Relaxed point defects in LaMo2SbO9 (C2/c)

Each is one defect in a periodic cell, named by the atoms that it adds and removes. Nearby atoms may have rearranged, and its site needn't be the most stable one. Unless it was free, the lattice is the bulk crystal's, which may come from another functional.

Mg in place of one Sb atom (La4MgMo8O36Sb3, atomic moments summing to 0.8 μB), relaxed in r2SCAN:
52
Lattice="-6.608 -7.3176 0.0087 -6.608 7.3176 0.0087 6.0609 0 -9.2061" pbc="T T T"
O 0.895 4.857 -9.05
Sb 1.009 0.184 -8.853
Mo -5.279 1.483 -8.913
O -2.054 4.301 -8.653
O -3.501 1.313 -8.557
O 4.455 -0.183 -8.434
O -0.888 0.842 -8.315
O -3.706 -3.721 -7.452
O -6.304 1.24 -7.479
Mo -5.201 -2.851 -7.434
O 0.871 -1.201 -7.435
O -4.478 3.501 -7.009
La -2.079 -5.553 -6.913
La -2.134 2.54 -6.892
O 0.198 3.437 -6.709
O -0.665 -3.496 -6.563
O -4.903 -1.279 -6.521
Mo 0.891 -2.727 -6.438
O 2.135 1.191 -6.186
O -8.541 -0.419 -5.559
O -3.448 1.075 -5.479
O -0.712 1.15 -5.193
Sb -4.974 -0.053 -5.003
O -2.111 4.177 -5.042
Mo 1.055 1.445 -4.811
O -5.406 4.994 -4.76
O -1.741 -5.105 -4.475
Mo -8.271 -1.603 -4.328
O -5.183 -4.312 -4.069
Mg -2.21 0.353 -4.075
O -6.427 -1.275 -4.045
O -3.767 -0.904 -3.764
O 1.411 0.241 -3.62
O -9.358 -1.22 -3.008
Mo -8.061 2.654 -2.801
O -6.491 3.388 -2.653
O -1.937 1.414 -2.517
O -7.421 -3.178 -2.443
O -2.674 -3.529 -2.28
La -5.01 -2.58 -2.333
La -5.09 5.457 -2.297
O -8.087 1.144 -1.788
O -0.83 -1.325 -1.741
Mo -1.904 2.957 -1.665
O -3.514 3.639 -1.694
O -6.212 -0.807 -0.925
O -11.589 0.159 -0.8
O -3.632 -1.363 -0.663
O -5.085 -4.342 -0.573
Mo -1.855 -1.523 -0.315
Sb -8.109 -0.211 -0.337
O -7.977 -4.686 -0.025

Mg in place of one Sb atom (La4MgMo8O36Sb3, charge +2, atomic moments summing to 0.8 μB), loosely relaxed in r2SCAN:
52
Lattice="-6.608 -7.3176 0.0087 -6.608 7.3176 0.0087 6.0609 0 -9.2061" pbc="T T T"
Mo -5.322 1.424 -8.959
O 0.891 4.796 -8.862
Sb 0.934 0.299 -8.844
O -1.949 4.343 -8.813
O -3.579 1.254 -8.454
O 4.474 -0.183 -8.437
O -0.959 0.955 -8.392
O -6.35 1.208 -7.553
O -3.597 -3.621 -7.378
O 0.822 -1.042 -7.369
Mo -5.173 -2.945 -7.282
La -2.188 2.765 -7.156
O -4.454 3.64 -6.991
La -1.988 -5.479 -6.905
O -0.65 -3.425 -6.654
O 0.361 3.075 -6.572
Mo 0.865 -2.614 -6.437
O -5.075 -1.431 -6.282
O 2.334 1.142 -5.971
O -8.401 -0.373 -5.596
O -0.958 1.261 -5.613
O -1.771 0.245 -5.325
O -1.982 4.22 -5.165
Mo 1.034 1.63 -4.939
Sb -5.087 -0.079 -4.811
O -5.512 5.037 -4.734
O -1.704 -4.999 -4.47
Mo -8.274 -1.565 -4.36
O -5.053 -4.331 -3.987
O -6.463 -1.182 -3.884
O 0.744 0.341 -3.818
O -3.784 -0.948 -3.696
Mg -1.976 -0.282 -3.337
O -9.513 -1.2 -3.174
O -2.096 1.549 -2.776
Mo -8.109 2.713 -2.775
O -6.546 3.44 -2.536
O -7.495 -3.133 -2.439
O -2.712 -3.442 -2.272
La -5.136 5.454 -2.316
La -5.082 -2.581 -2.214
O -0.986 -1.155 -1.88
O -8.219 1.174 -1.798
Mo -2.016 2.979 -1.743
O -3.609 3.706 -1.694
O -6.227 -0.754 -0.902
O -11.61 0.119 -0.889
O -5.082 -4.362 -0.558
O -3.657 -1.314 -0.596
Sb -8.15 -0.198 -0.364
Mo -1.893 -1.453 -0.344
O -8.104 -4.806 -0.135

Mg in place of one Sb atom (La4MgMo8O36Sb3, charge +3), loosely relaxed in r2SCAN:
52
Lattice="-6.608 -7.3176 0.0087 -6.608 7.3176 0.0087 6.0609 0 -9.2061" pbc="T T T"
O -1.759 -4.319 -9.191
Mo -5.242 1.48 -9.172
O 0.929 4.708 -9.061
O -3.456 1.421 -8.695
O -1.898 4.448 -8.622
O 4.55 -0.147 -8.404
Sb 0.73 -0.29 -8.322
O -0.926 0.781 -8.208
O -6.336 1.243 -7.842
O -3.774 -3.924 -7.415
Mo -5.26 -3.051 -7.445
O -4.434 3.594 -7.352
O 0.208 -1.628 -7.049
La -1.947 -5.501 -6.942
O 1.656 0.726 -6.91
La -2.262 2.573 -6.826
O 0.134 3.15 -6.821
O -4.977 -1.469 -6.485
Mo 1.027 -3.086 -6.216
O -0.243 -4.221 -5.906
O -4.101 1.355 -5.601
O -8.277 -0.154 -5.465
Mo 0.788 1.198 -5.198
O -1.861 4.442 -5.185
O -1.011 1.097 -5.132
Sb -4.664 -0.296 -5.012
O -4.766 4.648 -4.746
O -5.213 -4.705 -4.461
O -2.32 -4.745 -4.254
Mo -8.078 -1.431 -4.305
O 1.117 -0.076 -4.073
O -6.148 -0.948 -3.951
O -3.397 -0.958 -3.769
Mg -1.677 -0.009 -3.409
O -9.297 -1.107 -3.107
O -6.729 3.76 -2.941
Mo -8.236 2.933 -2.716
O -7.297 -2.922 -2.58
O -1.737 1.616 -2.416
La -4.989 5.389 -2.346
La -4.973 -2.457 -2.196
O -2.696 -3.243 -1.836
O -1.019 -1.095 -1.774
O -7.882 1.375 -1.803
O -3.345 3.791 -1.705
Mo -8.32 -4.129 -1.648
O -11.396 0.104 -1.028
O -5.154 -4.421 -0.917
O -6.218 -0.82 -0.767
Sb -8.2 -0.03 -0.454
Mo -1.899 -1.455 -0.244
O -3.813 -1.178 -0.133

Ta in place of one Mo atom (La4Mo7O36Sb4Ta, charge +1), loosely relaxed in r2SCAN:
52
Lattice="-6.608 -7.3176 0.0087 -6.608 7.3176 0.0087 6.0609 0 -9.2061" pbc="T T T"
O 0.76 4.815 -9.058
Sb 1.031 0.193 -8.82
O -3.343 1.365 -8.553
Ta -5.199 1.516 -8.6
O -2.031 4.354 -8.614
O 4.619 -0.128 -8.351
O -0.836 0.804 -8.225
O -3.738 -3.894 -7.74
Mo -5.158 -2.935 -7.531
O 1.023 -1.275 -7.456
O -4.517 3.302 -6.966
La -2.161 -5.521 -6.855
La -2.068 2.614 -6.92
O -6.028 0.946 -6.759
O 0.264 3.453 -6.654
O -0.68 -3.497 -6.646
O -4.579 -1.455 -6.586
Mo 0.907 -2.788 -6.46
O 2.096 1.341 -6.155
O -9.104 -0.364 -5.685
O -3.38 0.941 -5.49
Sb -5.079 -0.066 -5.367
O -0.765 1.42 -5.129
O -2.154 4.285 -5.083
Mo 1.036 1.631 -4.782
O -5.414 4.965 -4.799
Mo -8.449 -1.418 -4.502
O -6.632 -0.915 -4.49
O -8.207 2.19 -4.455
Sb -2.165 -0.006 -4.124
O -5.111 -4.171 -4.019
O -4.146 -0.694 -3.76
O 1.298 0.37 -3.617
O -9.33 -1.136 -3.018
Mo -7.984 2.704 -2.785
O -2.312 1.381 -2.736
O -6.461 3.522 -2.611
O -7.375 -3.342 -2.444
O -2.661 -3.516 -2.329
La -5.064 5.639 -2.215
La -5.018 -2.685 -2.077
O -0.795 -1.227 -1.697
O -7.954 1.22 -1.74
Mo -1.954 2.891 -1.734
O -3.433 3.785 -1.601
O -6.178 -0.818 -0.876
O -3.521 -1.273 -0.665
O -11.559 0.151 -0.532
O -5.099 -4.292 -0.355
Sb -8.106 -0.152 -0.303
O -7.981 -4.913 -0.163
Mo -1.773 -1.44 -0.246

Ta in place of one Mo atom (La4Mo7O36Sb4Ta, atomic moments summing to 0.8 μB), loosely relaxed in r2SCAN:
52
Lattice="-6.608 -7.3176 0.0087 -6.608 7.3176 0.0087 6.0609 0 -9.2061" pbc="T T T"
O 1.288 5.014 -9.052
Mo -5.289 1.524 -8.921
Sb 0.97 0.083 -8.844
O -2.09 4.178 -8.733
O -3.493 1.245 -8.54
O 4.337 -0.402 -8.29
O -0.902 0.763 -8.252
O -6.375 1.23 -7.564
O 0.893 -1.293 -7.46
Mo -5.07 -2.721 -7.372
O -3.531 -3.506 -7.202
O -4.447 3.339 -7.023
La -2.069 2.581 -6.871
O 0.271 3.492 -6.872
La -2.098 -5.541 -6.801
O -0.564 -3.535 -6.425
Mo 0.999 -2.8 -6.424
O -5.052 -1.184 -6.387
O 2.12 1.198 -6.342
O -3.239 0.839 -5.49
O -8.627 -0.335 -5.445
O -0.633 1.332 -5.243
Sb -5.144 0.194 -4.952
O -2.119 4.199 -5.039
Mo 1.141 1.498 -4.889
O -5.141 4.996 -4.82
O -2.047 -4.939 -4.517
Mo -8.324 -1.576 -4.278
Sb -2.075 -0.197 -4.242
O -5.077 -4.282 -4.121
O -6.547 -1.371 -3.967
O -3.975 -0.801 -3.691
O 1.405 0.236 -3.733
O -9.316 -1.271 -2.836
O -2.096 1.161 -2.792
Ta -8.169 2.881 -2.821
O -6.507 3.617 -2.81
O -7.445 -3.507 -2.318
La -5.072 -2.6 -2.329
La -5.119 5.441 -2.313
O -2.735 -3.158 -2.15
O -3.621 3.452 -1.928
Mo -2.071 2.686 -1.785
O -8.092 1.309 -1.747
O -0.796 -1.206 -1.573
O -6.313 -0.785 -0.95
O -11.603 0.292 -0.895
O -3.759 -1.228 -0.64
O -5.103 -4.254 -0.488
Sb -8.167 -0.055 -0.41
Mo -1.944 -1.608 -0.308
O -8.389 -5.047 -0.109

Ta in place of one Mo atom (La4Mo7O36Sb4Ta, charge +2, atomic moments summing to 0.8 μB), loosely relaxed in r2SCAN:
52
Lattice="-6.608 -7.3176 0.0087 -6.608 7.3176 0.0087 6.0609 0 -9.2061" pbc="T T T"
O -3.574 0.876 -9.071
Mo -5.416 1.357 -9.054
O 1.176 5.092 -9.016
Sb 0.913 0.04 -8.772
O -1.976 4.172 -8.792
O -1.087 0.774 -8.398
O 4.34 -0.419 -8.275
O -6.261 1.082 -7.535
O -3.552 -3.572 -7.367
Mo -5.08 -2.767 -7.391
O 0.72 -1.321 -7.37
O -4.264 3.394 -7.126
La -2.005 2.603 -6.962
La -2.065 -5.548 -6.831
O 0.274 3.432 -6.844
Mo 1.125 -2.842 -6.415
O -0.34 -3.751 -6.277
O -4.945 -1.294 -6.316
O 2.173 1.202 -6.28
O -3.235 0.857 -5.553
O -0.628 1.137 -5.225
O -8.634 -0.285 -5.009
Sb -5.109 0.148 -5.008
O -4.901 4.979 -4.86
Mo 1.195 1.419 -4.843
O -2.083 4.33 -4.754
O -2.31 -4.843 -4.641
Sb -2.08 -0.01 -4.208
O -5.184 -4.359 -4.05
Mo -8.227 -1.536 -3.921
O -6.442 -1.374 -3.932
O -3.896 -0.736 -3.659
O 1.569 0.166 -3.713
O -6.698 3.969 -3.194
Ta -8.214 2.979 -3.028
O -2.096 1.344 -2.835
O -7.499 -3.317 -2.26
La -5.248 5.45 -2.293
La -5.058 -2.668 -2.242
O -9.02 -1.002 -2.173
O -2.822 -3.315 -2.103
O -7.634 1.437 -2.05
O -3.656 3.556 -1.833
O -1.032 -1.171 -1.703
Mo -2.089 2.817 -1.744
O -12.132 0.295 -1.011
O -6.392 -0.916 -0.9
Sb -8.069 0.104 -0.797
O -3.825 -1.398 -0.506
O -5.197 -4.353 -0.442
Mo -1.995 -1.622 -0.293
O -8.337 -5.015 -0.125

Si in place of one Mo atom (La4Mo7O36Sb4Si, charge -2), loosely relaxed in r2SCAN:
52
Lattice="-6.608 -7.3176 0.0087 -6.608 7.3176 0.0087 6.0609 0 -9.2061" pbc="T T T"
Si -5.282 1.484 -9.059
O 1.272 4.845 -9.007
Sb 0.704 0.184 -8.949
O -1.993 4.2 -8.745
O -3.669 1.468 -8.49
O 4.44 -0.35 -8.251
O -1.123 0.849 -8.343
O -6.314 1.309 -7.815
O 0.825 -1.057 -7.36
Mo -5.02 -2.851 -7.335
O -3.441 -3.552 -7.189
La -1.787 -5.567 -6.984
La -2.134 2.57 -6.915
O 0.365 3.306 -6.836
O -4.324 3.748 -6.814
O -0.551 -3.452 -6.542
Mo 0.936 -2.57 -6.355
O -5.065 -1.313 -6.353
O 2.308 1.247 -6.167
O -8.416 -0.3 -5.487
O -3.221 0.761 -5.545
O -0.631 1.311 -5.306
O -2.007 4.227 -5.096
Sb -5.102 0.092 -4.943
Mo 1.151 1.594 -4.897
O 1.137 -2.148 -4.671
O -1.659 -4.977 -4.46
Mo -8.234 -1.56 -4.306
Sb -2.02 -0.2 -4.276
O -5.093 -4.161 -4.163
O -6.48 -1.375 -3.89
O -3.901 -0.853 -3.688
O 1.357 0.405 -3.648
O -9.345 -1.241 -2.973
O -2.14 1.2 -2.866
Mo -8.072 2.771 -2.772
O -6.494 3.456 -2.526
O -7.521 -3.476 -2.391
O -2.639 -3.325 -2.345
La -5.063 5.683 -2.191
La -5.114 -2.714 -2.115
O -3.673 3.513 -2.032
Mo -2.139 2.722 -1.857
O -8.256 1.264 -1.758
O -0.814 -1.181 -1.626
O -6.353 -0.977 -0.889
O -11.189 0.172 -0.837
O -5.022 -4.467 -0.679
O -3.628 -1.374 -0.615
Mo -1.879 -1.559 -0.256
Sb -8.681 0.015 -0.259
O -8.485 -5.016 -0.179

Si in place of one Mo atom (La4Mo7O36Sb4Si), loosely relaxed in r2SCAN:
52
Lattice="-6.608 -7.3176 0.0087 -6.608 7.3176 0.0087 6.0609 0 -9.2061" pbc="T T T"
O -3.465 1.006 -8.989
Mo -5.343 1.388 -9.033
O 1.187 4.975 -9.008
Sb 0.985 0.135 -8.824
O -2.002 4.194 -8.614
O -0.978 0.901 -8.449
O 4.325 -0.378 -8.072
O -6.227 1.129 -7.541
O 0.752 -1.258 -7.441
Mo -5.084 -2.763 -7.345
O -3.567 -3.604 -7.241
O -4.34 3.384 -7.147
La -2.039 2.552 -6.86
O 0.24 3.503 -6.763
La -2.046 -5.524 -6.584
Mo 1.067 -2.804 -6.485
O -0.449 -3.624 -6.421
O -4.939 -1.238 -6.352
O 2.203 1.153 -6.235
O -3.21 0.822 -5.505
O -0.602 1.232 -5.338
O -8.589 -0.352 -4.971
Sb -5.09 0.173 -4.952
O -5.014 4.94 -4.893
Mo 1.144 1.394 -4.844
O -2.163 4.286 -4.649
O -2.052 -4.904 -4.457
Sb -2.038 -0.179 -4.193
O -5.18 -4.395 -4.038
O -6.403 -1.493 -3.98
Mo -8.178 -1.589 -3.863
O 1.362 0.097 -3.704
O -3.929 -0.74 -3.614
O -6.873 3.948 -3.085
Si -8.206 3.034 -3.026
O -2.019 1.322 -2.885
O -2.8 -3.516 -2.258
O -7.462 -3.298 -2.256
La -4.893 -2.712 -2.299
La -5.389 5.317 -2.325
O -8.897 -0.902 -2.154
O -7.633 1.742 -2.079
O -3.641 3.534 -1.946
Mo -2.065 2.799 -1.807
O -0.971 -1.154 -1.477
O -6.303 -0.698 -1.013
O -11.93 0.218 -0.953
Sb -7.986 0.353 -0.899
O -5.215 -4.369 -0.484
O -3.75 -1.397 -0.488
O -8.388 -5.018 -0.173
Mo -1.957 -1.579 -0.103

Si in place of one Mo atom (La4Mo7O36Sb4Si, charge +2), loosely relaxed in r2SCAN:
52
Lattice="-6.608 -7.3176 0.0087 -6.608 7.3176 0.0087 6.0609 0 -9.2061" pbc="T T T"
O 0.816 -4.27 -8.854
Sb 0.88 0.147 -8.942
O 0.124 -5.653 -8.69
O -2.182 4.273 -8.706
O 4.45 -0.228 -8.446
O -0.996 0.734 -8.282
O -3.683 1.235 -8.307
Si -5.065 1.849 -7.781
O -3.609 -3.914 -7.683
Mo -4.984 -2.88 -7.668
O 0.888 -1.409 -7.636
O 0.265 3.491 -7.15
La -2.003 -5.632 -6.988
La -1.991 2.526 -6.962
O -4.503 3.141 -6.739
O -0.728 -3.491 -6.469
Mo 0.848 -2.808 -6.518
O -4.536 -1.58 -6.451
O -5.796 0.98 -6.433
O 2.301 1.154 -6.099
O -8.525 -0.419 -5.662
O -3.151 0.785 -5.467
O -0.516 1.289 -5.294
Sb -4.858 -0.177 -5.195
O -2.039 4.217 -5.161
O 1.184 -2.173 -4.955
Mo 1.222 1.486 -4.756
O -1.958 -5.145 -4.46
Mo -8.23 -1.57 -4.423
O -6.337 -1.086 -4.219
Sb -1.877 -0.164 -4.211
O -5.091 -4.23 -4.089
O -3.843 -0.823 -3.661
O 1.36 0.305 -3.468
O -9.358 -1.205 -3.14
O -1.917 1.272 -2.877
Mo -8.206 2.705 -2.834
O -6.624 3.451 -2.833
O -7.463 -3.176 -2.649
La -5.139 5.376 -2.464
O -2.784 -3.427 -2.308
La -5.104 -2.52 -2.314
O -3.631 3.49 -2.152
Mo -1.998 2.891 -2.039
O -0.798 -1.319 -1.713
O -8.21 1.293 -1.685
O -6.36 -0.809 -0.997
O -3.676 -1.291 -0.75
O -8.24 -4.73 -0.399
Mo -1.912 -1.531 -0.352
Sb -8.31 -0.156 -0.336
O -4.762 5.156 -0.038

Si in place of one Mo atom (La4Mo7O36Sb4Si, charge +4), loosely relaxed in r2SCAN:
52
Lattice="-6.608 -7.3176 0.0087 -6.608 7.3176 0.0087 6.0609 0 -9.2061" pbc="T T T"
O -4.445 2.195 -9.098
Si -4.874 0.624 -8.993
O 0.644 4.84 -8.909
Sb 0.498 0.203 -8.754
O -1.507 0.935 -8.848
O -2.138 4.721 -8.784
O 4.034 0.129 -8.611
O 2.403 2.807 -8.332
Mo 1.172 3.836 -7.632
O -4.503 0.365 -7.369
La -2.643 2.684 -7.367
O 0.229 -0.928 -7.157
O -0.213 2.852 -7.172
La -2.269 -5.151 -6.94
O -0.331 -3.737 -6.771
O -4.247 4.339 -6.676
O -4.537 -2.378 -6.373
Mo 0.746 -2.448 -6.244
O 2.091 1.795 -5.813
Sb -4.217 -0.58 -5.717
O -8.559 0.213 -5.561
O -1.302 4.878 -5.457
O -3.065 1.006 -5.256
O -5.888 -0.391 -4.787
Mo -7.664 -0.961 -4.675
O -2.093 -4.126 -4.583
O 0.654 -2.109 -4.554
O -0.42 0.826 -4.269
Mo 1.405 1.337 -4.273
O -3.122 -1.328 -4.247
O 2.268 -0.018 -3.655
Sb -2.118 0.23 -3.637
O -4.904 -4.7 -3.128
Mo -1.82 -4.075 -2.871
O -8.215 -1.062 -2.939
O -7.382 -3.686 -2.63
O -2.787 1.525 -2.38
O -6.866 3.85 -2.448
O -8.412 1.495 -2.316
O -1.427 -0.811 -2.095
O -2.996 -3.106 -1.954
La -5.33 5.713 -1.997
Mo -2.05 3.096 -1.619
O -3.297 4.296 -1.635
Sb -8.147 -0.06 -1.234
La -5.281 -3.516 -1.08
O -6.542 -1.084 -0.837
O -9.904 -0.424 -0.637
O -12.309 0.229 -0.475
Mo -2.286 -1.242 -0.404
O -4.082 -1.391 -0.299
O -7.717 -4.32 -0.102

Si in place of one Mo atom (La4Mo7O36Sb4Si, charge -1, atomic moments summing to 0.8 μB), loosely relaxed in r2SCAN:
52
Lattice="-6.608 -7.3176 0.0087 -6.608 7.3176 0.0087 6.0609 0 -9.2061" pbc="T T T"
Si -5.192 1.486 -9.056
O 1.326 4.864 -9.03
Sb 0.663 0.134 -8.948
O -2.05 4.214 -8.747
O -3.602 1.543 -8.456
O 4.333 -0.369 -8.253
O -1.132 0.855 -8.317
O -6.288 1.222 -7.903
Mo -4.999 -2.855 -7.351
O 0.737 -1.099 -7.39
O -3.442 -3.603 -7.191
La -1.794 -5.603 -7.007
O 0.35 3.34 -6.863
La -2.1 2.615 -6.847
O -4.297 3.77 -6.833
O -0.497 -3.547 -6.53
Mo 0.943 -2.593 -6.359
O -5.01 -1.32 -6.365
O 2.29 1.188 -6.144
O -3.206 0.775 -5.524
O -8.43 -0.26 -5.43
O -0.6 1.311 -5.268
O -2.051 4.268 -5.05
Sb -5.093 0.092 -4.964
Mo 1.175 1.552 -4.846
O -5.447 5.183 -4.678
O -1.766 -4.889 -4.478
Mo -8.244 -1.532 -4.259
Sb -2.022 -0.221 -4.265
O -5.054 -4.185 -4.152
O -6.481 -1.387 -3.889
O -3.911 -0.863 -3.694
O 1.375 0.384 -3.568
O -9.311 -1.225 -2.878
O -2.136 1.167 -2.845
Mo -8.102 2.852 -2.81
O -6.51 3.516 -2.617
O -7.517 -3.506 -2.385
O -2.639 -3.242 -2.306
La -5.135 -2.741 -2.167
La -5.063 5.61 -2.22
O -3.684 3.489 -2.061
Mo -2.148 2.698 -1.86
O -8.224 1.327 -1.801
O -0.814 -1.177 -1.573
O -6.577 -0.928 -0.88
O -4.987 -4.543 -0.766
O -10.852 0.151 -0.831
O -3.748 -1.371 -0.617
Mo -1.96 -1.57 -0.271
Sb -8.657 0.14 -0.321
O -8.51 -5.029 -0.178

Si in place of one Mo atom (La4Mo7O36Sb4Si, charge +1, atomic moments summing to 0.9 μB), loosely relaxed in r2SCAN:
52
Lattice="-6.608 -7.3176 0.0087 -6.608 7.3176 0.0087 6.0609 0 -9.2061" pbc="T T T"
O -3.461 1.032 -9.054
Mo -5.334 1.417 -9.102
O 1.112 5.047 -9.019
Sb 0.98 0.111 -8.82
O -2.009 4.172 -8.634
O -0.96 0.944 -8.492
O 4.308 -0.386 -8.075
O -6.209 1.113 -7.617
O -3.582 -3.605 -7.363
Mo -5.091 -2.744 -7.38
O 0.747 -1.25 -7.397
O -4.326 3.43 -7.105
La -2.052 -5.533 -6.816
La -2.022 2.572 -6.842
O 0.251 3.522 -6.759
O -0.469 -3.688 -6.505
Mo 1.027 -2.822 -6.467
O -4.893 -1.252 -6.356
O 2.242 1.206 -6.273
O -3.185 0.823 -5.521
O -0.575 1.248 -5.327
O -8.582 -0.231 -4.994
Sb -5.071 0.177 -4.98
Mo 1.181 1.403 -4.874
O -5.167 4.849 -4.817
O -2.224 4.398 -4.687
O -1.969 -4.763 -4.541
Sb -2.029 -0.17 -4.199
O -5.116 -4.41 -4.036
O -6.426 -1.457 -4.003
Mo -8.204 -1.497 -3.905
O 1.458 0.083 -3.774
O -3.925 -0.752 -3.635
O -6.962 4.017 -3.058
Si -8.213 2.994 -3.015
O -2.065 1.346 -2.901
O -7.465 -3.307 -2.303
La -4.957 -2.685 -2.323
La -5.31 5.417 -2.292
O -2.835 -3.654 -2.239
O -8.918 -0.882 -2.172
O -7.6 1.661 -2.2
O -3.636 3.578 -1.907
Mo -2.067 2.812 -1.818
O -0.953 -1.191 -1.478
O -11.943 0.291 -1.061
O -6.321 -0.735 -0.998
Sb -7.98 0.353 -0.914
O -5.212 -4.316 -0.483
O -3.739 -1.445 -0.516
O -8.335 -5.032 -0.195
Mo -1.954 -1.596 -0.105

Si in place of one Mo atom (La4Mo7O36Sb4Si, charge +3, atomic moments summing to 0.9 μB), loosely relaxed in r2SCAN:
52
Lattice="-6.608 -7.3176 0.0087 -6.608 7.3176 0.0087 6.0609 0 -9.2061" pbc="T T T"
O 0.754 -4.953 -9.197
O 1.141 5.342 -9.157
Sb 0.959 0.188 -8.919
O -2.093 4.332 -8.688
O 4.496 -0.144 -8.432
O -0.908 0.78 -8.285
O -3.537 1.144 -8.281
Si -4.968 1.657 -7.855
O -3.681 -3.848 -7.835
Mo -5.022 -2.78 -7.656
O 0.934 -1.346 -7.543
O -4.592 3.151 -7.094
O 0.262 3.596 -7.051
La -1.959 2.585 -6.985
La -2.205 -5.575 -6.911
O -0.708 -3.502 -6.656
O -5.85 0.942 -6.623
Mo 0.857 -2.809 -6.529
O -4.449 -1.549 -6.4
O 2.173 1.238 -6.133
O -8.719 -0.39 -5.664
O -3.291 0.958 -5.401
Sb -4.925 -0.123 -5.223
O -0.623 1.405 -5.219
O -2.086 4.248 -5.157
O -5.41 4.927 -4.891
Mo 1.137 1.515 -4.733
O -1.89 -5.12 -4.455
Mo -8.315 -1.523 -4.445
O -6.42 -0.993 -4.296
Sb -1.976 -0.026 -4.153
O -5.103 -4.25 -4.006
O -3.934 -0.716 -3.647
O 1.287 0.254 -3.534
O -9.403 -1.219 -3.119
O -2.034 1.362 -2.774
Mo -8.2 2.677 -2.789
O -6.62 3.419 -2.697
O -7.436 -3.165 -2.56
La -5.071 -2.426 -2.378
La -5.148 5.348 -2.413
O -2.804 -3.478 -2.277
Mo -1.927 2.935 -1.848
O -3.53 3.606 -1.765
O -0.804 -1.264 -1.723
O -8.229 1.228 -1.689
O -6.262 -0.794 -0.974
O -3.634 -1.308 -0.703
O -7.972 -4.775 -0.264
Mo -1.861 -1.472 -0.321
Sb -8.199 -0.203 -0.308
O -12.07 0.976 -0.036

Ni in place of one Sb atom (La4Mo8NiO36Sb3, charge -1, atomic moments summing to 1.9 μB), loosely relaxed in r2SCAN:
52
Lattice="-6.608 -7.3176 0.0087 -6.608 7.3176 0.0087 6.0609 0 -9.2061" pbc="T T T"
Mo -5.262 1.538 -8.977
O 1.279 4.912 -9.04
Sb 1.021 0.18 -8.872
O -3.487 1.352 -8.596
O -2.065 4.255 -8.637
O 4.425 -0.254 -8.338
O -0.876 0.834 -8.321
O -6.34 1.298 -7.6
O 0.909 -1.206 -7.445
Mo -5.098 -2.76 -7.338
O -3.545 -3.502 -7.09
O -4.45 3.485 -6.997
La -2.083 -5.541 -6.883
La -2.081 2.52 -6.875
O 0.27 3.427 -6.828
O -0.619 -3.506 -6.566
Mo 0.929 -2.729 -6.437
O -5.165 -1.206 -6.407
O 2.137 1.218 -6.238
O -3.336 0.906 -5.666
O -8.591 -0.334 -5.507
O -0.665 1.213 -5.177
O -2.108 4.187 -5.07
Sb -5.084 0.215 -4.973
Mo 1.098 1.459 -4.823
O -5.365 4.99 -4.76
O -1.811 -5.017 -4.454
Mo -8.314 -1.58 -4.325
Ni -2.28 0.361 -4.213
O -5.138 -4.301 -4.074
O -6.561 -1.376 -3.955
O -3.892 -0.739 -3.739
O 1.482 0.23 -3.665
O -9.351 -1.268 -2.928
Mo -8.086 2.695 -2.782
O -1.889 1.244 -2.626
O -6.519 3.433 -2.648
La -5.035 -2.517 -2.386
O -7.412 -3.376 -2.282
La -5.057 5.462 -2.287
O -2.683 -3.488 -2.225
O -3.604 3.465 -1.999
O -8.086 1.162 -1.798
Mo -2.012 2.781 -1.735
O -0.755 -1.349 -1.609
O -6.226 -0.807 -0.926
O -11.568 0.23 -0.886
O -3.637 -1.353 -0.672
O -5.079 -4.268 -0.597
Mo -1.869 -1.552 -0.266
Sb -8.125 -0.195 -0.341
O -8.361 -4.875 -0.023

Ni in place of one Sb atom (La4Mo8NiO36Sb3, charge +1, atomic moments summing to 1.8 μB), loosely relaxed in r2SCAN:
52
Lattice="-6.608 -7.3176 0.0087 -6.608 7.3176 0.0087 6.0609 0 -9.2061" pbc="T T T"
O 1.195 4.833 -9.062
Mo -5.287 1.472 -8.865
Sb 1 0.177 -8.849
O -2.02 4.289 -8.724
O -3.509 1.335 -8.572
O 4.439 -0.212 -8.363
O -0.896 0.845 -8.311
Mo -5.081 -2.863 -7.398
O 0.884 -1.227 -7.446
O -6.259 1.167 -7.381
O -3.551 -3.654 -7.264
La -2.071 2.624 -7.008
O -4.433 3.486 -6.986
La -2.084 -5.572 -6.869
O 0.286 3.378 -6.796
O -0.613 -3.558 -6.568
Mo 0.917 -2.744 -6.434
O -4.947 -1.314 -6.412
O 2.062 1.196 -6.115
O -3.378 0.951 -5.702
O -8.424 -0.399 -5.516
O -0.869 1.28 -5.178
Sb -5.148 0.058 -5.063
O -2.027 4.192 -5.059
Mo 0.959 1.478 -4.774
O -5.377 4.988 -4.759
O -1.748 -5.102 -4.459
Mo -8.214 -1.607 -4.3
Ni -2.391 0.626 -4.277
O -5.231 -4.306 -4.019
O -6.348 -1.268 -3.994
O -3.821 -0.317 -3.644
O 1.27 0.26 -3.598
O -9.337 -1.246 -3.007
Mo -8.094 2.678 -2.787
O -1.834 1.248 -2.683
O -6.539 3.437 -2.634
O -7.444 -3.251 -2.391
O -2.731 -3.507 -2.292
La -5.101 5.449 -2.321
La -5.048 -2.607 -2.217
O -3.561 3.453 -1.956
O -8.091 1.167 -1.776
Mo -1.956 2.818 -1.782
O -0.772 -1.281 -1.669
O -6.225 -0.825 -0.915
O -11.599 0.165 -0.76
O -3.627 -1.326 -0.697
O -5.167 -4.346 -0.495
Mo -1.853 -1.497 -0.311
Sb -8.116 -0.207 -0.334
O -8.209 -4.859 -0.112
